Relaxed structures from a DFT study of TiF4 adsorbed on hydroxylated α-Al2O3(0001), with 15.3 bridging OH per nm²

They can include metastable forms and reference structures, such as a clean host or a free molecule. Learned potentials proposed many of the starting structures, and made any amorphous part.

The free adsorbate (4 F and 1 Ti atoms), relaxed in r2SCAN+rVV10:
5
pbc="F F F"
Ti 0 0 0
F -1.678 -0.438 0.217
F 0.633 0.642 1.498
F 0.129 1.212 -1.254
F 0.917 -1.416 -0.461

A slab (49 Al, 4 F, 21 H, 84 O and 1 Ti atoms), relaxed in r2SCAN+rVV10 with the first 35 atoms held:
159
Lattice="12.5758 0 0 -6.2879 10.891 0 0 0 24" pbc="T T F"
Al 0.001 0 5
Al 8.085 1.556 5
Al 3.594 3.112 5
Al -0.897 4.668 5
Al 7.187 6.224 5
Al 2.696 7.78 5
Al -1.796 9.335 5
O 11.002 0.59 5.137
O 1.299 1.069 5.137
O 3.871 1.453 5.137
O 6.511 2.146 5.137
O 9.383 2.625 5.137
O -0.621 3.009 5.137
O 2.019 3.702 5.137
O 4.892 4.181 5.137
O 7.464 4.565 5.137
O -2.472 5.258 5.137
O 0.401 5.737 5.137
O 2.972 6.121 5.137
O 5.612 6.814 5.137
O -4.091 7.293 5.137
O -1.519 7.677 5.137
O 1.121 8.369 5.137
O 3.994 8.848 5.137
O 6.565 9.233 5.137
O -3.37 9.925 5.137
O -0.498 10.404 5.137
O 2.074 10.789 5.137
Al 5.391 1.038 6.002
Al 0.899 2.594 6.002
Al 8.984 4.149 6.002
Al 4.492 5.705 6.002
Al 0.001 7.261 6.002
Al -4.49 8.817 6.002
Al 3.594 10.373 6.002
Al 2.696 0.519 6.28
Al 10.779 2.075 6.278
Al 6.289 3.632 6.282
Al 1.798 5.188 6.279
Al -2.694 6.742 6.282
Al 5.391 8.297 6.281
Al 0.901 9.854 6.279
O 4.275 0.063 7.287
O 6.786 0.555 7.279
O 9.597 0.932 7.274
O -0.219 1.623 7.273
O 2.299 2.114 7.277
O 5.102 2.485 7.282
O 7.869 3.177 7.277
O 10.382 3.672 7.275
O 0.614 4.045 7.276
O 3.378 4.732 7.277
O 5.892 5.225 7.278
O 8.7 5.603 7.277
O -1.114 6.292 7.279
O 1.4 6.782 7.275
O 4.21 7.154 7.277
O 6.972 7.845 7.28
O -3.092 8.346 7.287
O -0.281 8.716 7.282
O 2.481 9.399 7.277
O 4.993 9.893 7.273
O -4.769 10.268 7.284
Al 12.572 0 8.142
Al 8.086 1.554 8.148
Al -0.899 4.669 8.149
Al 2.699 7.775 8.149
Al 3.591 3.114 8.152
Al 7.189 6.223 8.153
Al -1.788 9.334 8.152
Al 5.39 1.039 8.614
Al 0.892 2.604 8.603
Al 8.981 4.149 8.61
Al 4.493 5.702 8.612
Al 0.003 7.26 8.611
Al -4.491 8.82 8.617
Al 3.589 10.368 8.609
O 1.094 0.966 9.439
O 8.361 0.117 9.456
O 11.181 0.475 9.459
O 3.865 1.65 9.482
O 6.702 2.035 9.454
O 9.2 2.518 9.459
O -0.624 3.233 9.459
O 2.209 3.588 9.457
O 4.707 4.064 9.462
O 7.465 4.79 9.461
O -2.287 5.146 9.461
O 0.218 5.63 9.463
O 2.975 6.338 9.461
O 5.8 6.699 9.465
O 8.302 7.192 9.467
O -1.527 7.901 9.452
O 1.316 8.255 9.456
O 3.814 8.739 9.461
O 6.563 9.456 9.458
O -3.176 9.833 9.51
O -0.695 10.307 9.496
Al 2.641 0.535 10.355
Al 10.778 2.072 10.385
Al 6.298 3.628 10.388
Al 1.803 5.179 10.386
Al -2.694 6.737 10.39
Al 5.394 8.292 10.389
Al 0.92 9.848 10.394
Al 12.542 0.013 10.711
Al 8.069 1.576 10.715
Al 3.588 3.129 10.731
Al -0.919 4.684 10.718
Al 7.167 6.241 10.728
Al 2.681 7.793 10.72
Al -1.796 9.329 10.726
O 2.447 1.986 11.547
O 5.132 2.645 11.539
O -0.243 8.853 11.521
O 6.934 0.444 11.579
O 9.606 1.096 11.56
O -0.421 1.541 11.61
H 0.314 2.176 11.616
O 7.667 3.093 11.619
O -2.048 3.554 11.599
O 0.622 4.206 11.568
O 3.17 4.643 11.627
O 6.035 5.11 11.597
O 8.71 5.771 11.567
O -1.318 6.207 11.615
O 1.553 6.662 11.607
H -0.561 6.816 11.632
O 4.221 7.318 11.565
O 6.767 7.766 11.624
O -2.933 8.228 11.611
O 2.283 9.315 11.622
O 5.143 9.777 11.607
O -4.763 10.454 11.551
H 4.923 0.589 11.655
H 8.419 3.708 11.654
H 3.927 5.253 11.661
H 7.52 8.379 11.652
H 3.034 9.93 11.656
O -2.103 10.851 11.837
H -1.683 3.283 12.444
H 6.369 4.824 12.45
H 1.94 6.384 12.441
H 5.523 9.505 12.446
H 7.237 0.216 12.461
H 9.768 1.331 12.473
H 2.483 1.817 12.488
H 5.359 2.704 12.467
H 0.771 4.483 12.472
H 8.881 6.008 12.479
H 4.388 7.564 12.475
H -2.554 7.96 12.453
H -0.058 8.893 12.458
H -4.674 10.761 12.457
F 2.475 0.501 13.906
F 5.468 1.138 13.905
F -1.623 9.089 13.91
Ti -2.103 10.809 13.991
F -2.146 10.799 15.761

A slab (49 Al, 4 F, 21 H, 84 O and 1 Ti atoms), relaxed in r2SCAN+rVV10 with the first 35 atoms held:
159
Lattice="12.5758 0 0 -6.2879 10.891 0 0 0 24" pbc="T T F"
Al 0.001 0 5
Al 8.085 1.556 5
Al 3.594 3.112 5
Al -0.897 4.668 5
Al 7.187 6.224 5
Al 2.696 7.78 5
Al -1.796 9.335 5
O 11.002 0.59 5.137
O 1.299 1.069 5.137
O 3.871 1.453 5.137
O 6.511 2.146 5.137
O 9.383 2.625 5.137
O -0.621 3.009 5.137
O 2.019 3.702 5.137
O 4.892 4.181 5.137
O 7.464 4.565 5.137
O -2.472 5.258 5.137
O 0.401 5.737 5.137
O 2.972 6.121 5.137
O 5.612 6.814 5.137
O -4.091 7.293 5.137
O -1.519 7.677 5.137
O 1.121 8.369 5.137
O 3.994 8.848 5.137
O 6.565 9.233 5.137
O -3.37 9.925 5.137
O -0.498 10.404 5.137
O 2.074 10.789 5.137
Al 5.391 1.038 6.002
Al 0.899 2.594 6.002
Al 8.984 4.149 6.002
Al 4.492 5.705 6.002
Al 0.001 7.261 6.002
Al -4.49 8.817 6.002
Al 3.594 10.373 6.002
Al 2.696 0.519 6.281
Al 10.779 2.075 6.278
Al 6.289 3.631 6.283
Al 1.798 5.187 6.28
Al -2.695 6.742 6.282
Al 5.391 8.297 6.281
Al 0.899 9.855 6.28
O 4.275 0.065 7.286
O 6.785 0.556 7.279
O 9.598 0.932 7.273
O -0.216 1.621 7.275
O 2.299 2.115 7.279
O 5.101 2.487 7.282
O 7.87 3.177 7.276
O 10.382 3.67 7.274
O 0.614 4.045 7.278
O 3.376 4.734 7.282
O 5.889 5.225 7.279
O 8.7 5.601 7.277
O -1.113 6.29 7.279
O 1.399 6.782 7.28
O 4.207 7.154 7.279
O 6.973 7.844 7.279
O -3.089 8.344 7.289
O -0.282 8.715 7.284
O 2.479 9.399 7.278
O 4.994 9.892 7.273
O -4.768 10.266 7.283
Al 8.085 1.553 8.149
Al -0.901 4.667 8.146
Al 2.697 7.779 8.148
Al 6.289 10.887 8.143
Al 3.591 3.113 8.157
Al 7.188 6.222 8.153
Al -1.789 9.339 8.157
Al 5.389 1.043 8.617
Al 0.895 2.595 8.605
Al 8.977 4.146 8.609
Al 4.489 5.703 8.614
Al 0.003 7.262 8.61
Al -4.485 8.816 8.619
Al 3.591 10.372 8.607
O 8.364 0.125 9.449
O 1.104 0.959 9.446
O 6.702 2.045 9.45
O 11.187 0.469 9.459
O 3.866 1.656 9.485
O 9.204 2.518 9.459
O -0.624 3.224 9.458
O 2.204 3.591 9.458
O 4.699 4.069 9.469
O 7.461 4.789 9.461
O -2.29 5.138 9.461
O 0.21 5.63 9.469
O 2.964 6.346 9.472
O 5.796 6.699 9.466
O 8.301 7.185 9.465
O -1.516 7.888 9.464
O 1.305 8.262 9.471
O 3.817 8.738 9.456
O 6.569 9.451 9.46
O -3.171 9.823 9.506
O -0.699 10.306 9.493
Al 2.661 0.525 10.372
Al 10.78 2.055 10.386
Al 6.292 3.63 10.393
Al 1.791 5.182 10.377
Al -2.695 6.727 10.392
Al 5.398 8.29 10.39
Al 0.918 9.88 10.403
Al 12.554 0.007 10.711
Al 8.076 1.591 10.718
Al 3.577 3.138 10.739
Al -0.934 4.649 10.712
Al 7.167 6.238 10.728
Al 2.689 7.814 10.711
Al -1.777 9.306 10.732
O 6.926 0.48 11.545
H 4.923 0.559 11.65
O 9.609 1.086 11.555
O -0.416 1.531 11.613
O 2.439 1.994 11.555
H 0.33 2.155 11.615
O 5.119 2.662 11.552
O 7.664 3.105 11.62
O 10.522 3.529 11.6
O 0.62 4.218 11.56
O 3.146 4.669 11.624
O 6.028 5.116 11.596
O 8.708 5.76 11.568
O -1.338 6.155 11.636
O 1.501 6.719 11.622
O 4.209 7.318 11.57
O 6.767 7.762 11.625
O -2.929 8.206 11.587
O -0.237 8.998 11.626
O 2.296 9.331 11.605
O 5.148 9.772 11.605
O -4.759 10.45 11.566
H 8.407 3.73 11.657
H 3.907 5.276 11.66
H -0.513 6.653 11.66
H 7.518 8.377 11.654
H 3.038 9.955 11.651
O -2.126 10.842 11.809
H 0.186 8.206 11.962
H 7.109 0.216 12.448
H -1.694 3.263 12.449
H 5.525 9.504 12.446
H 9.766 1.305 12.473
H 2.526 1.805 12.491
H 5.363 2.704 12.476
H 0.787 4.426 12.478
H 6.355 4.833 12.452
H 8.88 6.001 12.478
H 1.885 6.43 12.455
H 4.372 7.581 12.476
H -2.604 7.987 12.465
H -4.678 10.775 12.467
F 2.53 0.567 13.907
F 5.592 0.912 13.869
F -1.959 8.956 13.962
Ti -2.106 10.725 13.99
F -2.114 10.802 15.757

A slab (49 Al, 4 F, 21 H, 84 O and 1 Ti atoms), relaxed in r2SCAN+rVV10 with the first 35 atoms held:
159
Lattice="12.5758 0 0 -6.2879 10.891 0 0 0 24" pbc="T T F"
Al 0.001 0 5
Al 8.085 1.556 5
Al 3.594 3.112 5
Al -0.897 4.668 5
Al 7.187 6.224 5
Al 2.696 7.78 5
Al -1.796 9.335 5
O 11.002 0.59 5.137
O 1.299 1.069 5.137
O 3.871 1.453 5.137
O 6.511 2.146 5.137
O 9.383 2.625 5.137
O -0.621 3.009 5.137
O 2.019 3.702 5.137
O 4.892 4.181 5.137
O 7.464 4.565 5.137
O -2.472 5.258 5.137
O 0.401 5.737 5.137
O 2.972 6.121 5.137
O 5.612 6.814 5.137
O -4.091 7.293 5.137
O -1.519 7.677 5.137
O 1.121 8.369 5.137
O 3.994 8.848 5.137
O 6.565 9.233 5.137
O -3.37 9.925 5.137
O -0.498 10.404 5.137
O 2.074 10.789 5.137
Al 5.391 1.038 6.002
Al 0.899 2.594 6.002
Al 8.984 4.149 6.002
Al 4.492 5.705 6.002
Al 0.001 7.261 6.002
Al -4.49 8.817 6.002
Al 3.594 10.373 6.002
Al 2.695 0.518 6.281
Al 10.778 2.074 6.282
Al 6.291 3.63 6.278
Al 1.796 5.187 6.28
Al -2.695 6.743 6.284
Al 5.392 8.3 6.278
Al 0.897 9.856 6.281
O 4.274 0.065 7.279
O 6.786 0.558 7.277
O 9.594 0.932 7.277
O -0.221 1.627 7.285
O 2.294 2.119 7.276
O 5.106 2.49 7.273
O 7.867 3.178 7.278
O 10.385 3.665 7.285
O 0.609 4.048 7.288
O 3.377 4.734 7.278
O 5.893 5.228 7.277
O 8.703 5.599 7.277
O -1.103 6.285 7.296
O 1.399 6.777 7.289
O 4.212 7.16 7.27
O 6.971 7.845 7.277
O -3.091 8.337 7.275
O -0.283 8.71 7.279
O 2.477 9.402 7.277
O 4.99 9.896 7.276
O -4.778 10.268 7.275
Al 3.598 3.108 8.14
Al 2.704 7.789 8.14
Al 8.081 1.555 8.154
Al -0.904 4.659 8.167
Al 7.196 6.224 8.152
Al -1.798 9.333 8.152
Al 6.286 10.89 8.153
Al 5.383 1.036 8.613
Al 0.888 2.588 8.612
Al 8.978 4.145 8.617
Al 4.516 5.705 8.595
Al -0.004 7.261 8.62
Al -4.5 8.82 8.611
Al 3.587 10.382 8.614
O 3.001 6.367 9.432
O 8.352 0.117 9.465
O 11.178 0.482 9.468
O 1.101 0.954 9.451
O 3.855 1.68 9.451
O 6.686 2.032 9.464
O 9.19 2.509 9.457
O -0.602 3.241 9.513
O 2.182 3.608 9.459
O 4.698 4.074 9.458
O 7.457 4.787 9.461
O -2.281 5.152 9.455
O 0.236 5.615 9.533
O 5.797 6.703 9.462
O 8.292 7.187 9.458
O -1.524 7.9 9.461
O 1.305 8.254 9.469
O 3.805 8.75 9.463
O 6.555 9.454 9.461
O -3.192 9.814 9.46
O -0.69 10.297 9.465
Al 1.884 5.228 10.282
Al 2.681 0.512 10.393
Al 10.768 2.071 10.411
Al 6.284 3.626 10.394
Al -2.712 6.748 10.381
Al 5.39 8.295 10.391
Al 0.889 9.855 10.394
Al 12.539 0.012 10.723
Al 8.057 1.571 10.727
Al 3.57 3.114 10.708
Al 7.153 6.239 10.726
Al 2.676 7.826 10.717
Al -1.829 9.364 10.725
Al -0.955 4.677 10.763
O 2.382 2.02 11.514
O 10.45 3.555 11.55
O 6.922 0.442 11.603
O 9.595 1.092 11.579
O -0.425 1.54 11.625
H 0.379 2.082 11.617
O 5.097 2.653 11.562
O 7.65 3.094 11.62
H 8.414 3.698 11.637
O 3.121 4.632 11.585
O 6.02 5.109 11.602
O 8.694 5.773 11.559
O -1.356 6.238 11.613
O 1.57 6.637 11.589
H -0.647 6.903 11.629
O 4.202 7.315 11.56
O 6.752 7.762 11.622
O -2.971 8.238 11.59
O -0.289 8.867 11.566
O 2.256 9.32 11.632
O 5.124 9.773 11.603
O -4.784 10.44 11.569
O -2.241 10.882 11.617
H 4.783 0.623 11.665
H 3.865 5.253 11.675
H 7.506 8.376 11.653
H 3.001 9.945 11.673
O 0.411 4.328 12.042
H 0.646 5.257 12.222
H 6.387 4.834 12.445
H 1.972 6.428 12.442
H -2.637 7.973 12.449
H 7.279 0.18 12.455
H 9.77 1.348 12.486
H 2.487 1.899 12.46
H 5.254 2.859 12.483
H -1.899 3.402 12.475
H 8.878 5.981 12.474
H 4.376 7.547 12.472
H -0.114 9.096 12.479
H 5.489 9.514 12.451
H -4.601 10.675 12.479
F 1.592 2.473 13.982
F -1.229 3.53 14.061
Ti 0.531 3.892 14.134
F 1.29 5.528 14.133
F 0.506 3.882 15.903
